Relaxed crystal structures

BeHgGe2As4 (I-42m), relaxed in r2SCAN:
{"group": "I-42m", "cell": {"a": 5.648, "c": 11.202}, "sites": [["Be", "2a", 0, 0, 0], ["Hg", "2b", 0, 0, 0.5], ["Ge", "4d", 0, 0.5, 0.25], ["As", "8i", 0.2242, 0.2242, 0.1209]]}

BeGe5Sb2 (P-4m2), relaxed in r2SCAN:
{"group": "P-4m2", "cell": {"a": 4.091, "c": 11.507}, "sites": [["Be", "1a", 0, 0, 0], ["Sb", "2g", 0, 0.5, 0.1133], ["Ge", "2f", 0.5, 0.5, 0.2576], ["Ge", "2g", 0, 0.5, 0.6217], ["Ge", "1d", 0, 0, 0.5]]}

BeZnGe2Sb4 (I-42m), relaxed in r2SCAN:
{"group": "I-42m", "cell": {"a": 6.017, "c": 11.862}, "sites": [["Be", "2a", 0, 0, 0], ["Zn", "2b", 0, 0, 0.5], ["Ge", "4d", 0, 0.5, 0.25], ["Sb", "8i", 0.2385, 0.2385, 0.1143]]}

BeIn2GeSb4 (I-4), relaxed in r2SCAN:
{"group": "I-4", "cell": {"a": 6.245, "c": 12.264}, "sites": [["In", "2a", 0, 0, 0], ["Ge", "2b", 0, 0, 0.5], ["In", "2c", 0, 0.5, 0.25], ["Be", "2d", 0, 0.5, 0.75], ["Sb", "8g", 0.2866, 0.2376, 0.1323]]}

BeTl2GeSb4 (I-4), relaxed in r2SCAN:
{"group": "I-4", "cell": {"a": 6.312, "c": 12.35}, "sites": [["Tl", "2a", 0, 0, 0], ["Ge", "2b", 0, 0, 0.5], ["Tl", "2c", 0, 0.5, 0.25], ["Be", "2d", 0, 0.5, 0.75], ["Sb", "8g", 0.2935, 0.2375, 0.1322]]}

BeGe2Sb2 (C2/m), relaxed in r2SCAN:
{"group": "C2/m", "cell": {"a": 35.425, "b": 4.124, "c": 6.795, "beta": 90.01}, "sites": [["Be", "4i", 0.567, 0, 0.0535], ["Be", "4i", 0.6345, 0, 0.5529], ["Sb", "4i", 0.0384, 0, 0.9454], ["Sb", "4i", 0.5704, 0, 0.4139], ["Sb", "4i", 0.6311, 0, 0.9141], ["Sb", "4i", 0.1636, 0, 0.445], ["Ge", "4i", 0.0327, 0, 0.5576], ["Ge", "4i", 0.1692, 0, 0.0555], ["Ge", "4i", 0.2346, 0, 0.5643], ["Ge", "4i", 0.2346, 0, 0.9344]]}

Be4Ge5Sb6Te (F-43m), relaxed in HSEsol:
{"group": "F-43m", "cell": {"a": 11.53}, "sites": [["Te", "4a", 0, 0, 0], ["Be", "16e", 0.1207, 0.1207, 0.1207], ["Sb", "24g", 0.0161, 0.25, 0.25], ["Ge", "4b", 0.5, 0.5, 0.5], ["Ge", "16e", 0.6238, 0.6238, 0.6238]]}

Be4Ge5Sb6Se (F-43m), relaxed in HSEsol:
{"group": "F-43m", "cell": {"a": 11.433}, "sites": [["Se", "4a", 0, 0, 0], ["Be", "16e", 0.1153, 0.1153, 0.1153], ["Sb", "24g", 0.0165, 0.25, 0.25], ["Ge", "4b", 0.5, 0.5, 0.5], ["Ge", "16e", 0.6239, 0.6239, 0.6239]]}

Be4Ge5As6Te (F-43m), relaxed in HSEsol:
{"group": "F-43m", "cell": {"a": 10.858}, "sites": [["Te", "4a", 0, 0, 0], ["Be", "16e", 0.1259, 0.1259, 0.1259], ["As", "24g", 0.0135, 0.25, 0.25], ["Ge", "4b", 0.5, 0.5, 0.5], ["Ge", "16e", 0.6278, 0.6278, 0.6278]]}

Be4Ge5Sb6Te (F-43m), relaxed in r2SCAN:
{"group": "F-43m", "cell": {"a": 11.652}, "sites": [["Te", "4a", 0, 0, 0], ["Be", "16e", 0.1208, 0.1208, 0.1208], ["Sb", "24g", 0.0161, 0.25, 0.25], ["Ge", "4b", 0.5, 0.5, 0.5], ["Ge", "16e", 0.6236, 0.6236, 0.6236]]}
